Relaxed structures: P63mc InN(11-20) on P63/mmc MoS2(0001)

1 cell of InN(11-20) on 4 of MoS2(0001), with [0001] along [1-100]; the film is strained by +3.5% and −3.9% in the plane and +0.1% along its normal. The learned potential PET-MAD placed the film on the substrate, for up to three pairs of terminations. DFT then relaxed up to 6 Å on each side of the interface, with the rest of the substrate held and the rest of the film rigid, and the same atoms of each slab alone.

The strained slab of P63mc InN(11-20) alone (26 In and 26 N atoms), relaxed in r2SCAN+rVV10:
52
Lattice="0 5.4989 0 -6.3495 0 0 0 0 34.56" pbc="T T F"
N -1.301 2.368 6.636
N -3.453 5.117 6.636
In -3.251 1.665 6.861
In -1.503 4.415 6.861
In -0.238 1.776 8.389
N -4.518 2.372 8.436
In -4.516 4.525 8.389
N -0.236 5.121 8.436
In -3.416 1.772 10.216
N -1.33 2.361 10.196
In -1.338 4.522 10.217
N -3.424 5.11 10.197
In -0.25 1.779 11.967
N -4.512 2.37 11.967
In -4.506 4.528 11.967
N -0.24 5.12 11.967
In -3.424 1.779 13.738
N -1.337 2.37 13.738
In -1.331 4.528 13.738
N -3.415 5.12 13.738
In -0.25 1.779 15.509
N -4.512 2.37 15.509
In -4.506 4.528 15.509
N -0.24 5.12 15.509
In -3.424 1.779 17.28
N -1.337 2.37 17.28
In -1.331 4.528 17.28
N -3.415 5.12 17.28
In -0.25 1.779 19.051
N -4.512 2.37 19.051
In -4.506 4.528 19.051
N -0.24 5.12 19.052
In -3.424 1.779 20.822
N -1.337 2.37 20.822
In -1.331 4.528 20.822
N -3.415 5.12 20.823
In -0.25 1.779 22.593
N -4.512 2.37 22.593
In -4.506 4.528 22.593
N -0.24 5.12 22.593
In -3.416 1.77 24.332
In -1.338 4.519 24.333
N -1.33 2.36 24.372
N -3.423 5.11 24.371
N -4.513 2.371 26.124
N -0.242 5.121 26.124
In -0.232 1.774 26.173
In -4.522 4.523 26.172
In -3.233 1.655 27.671
In -1.522 4.406 27.673
N -1.297 2.372 27.927
N -3.459 5.12 27.927
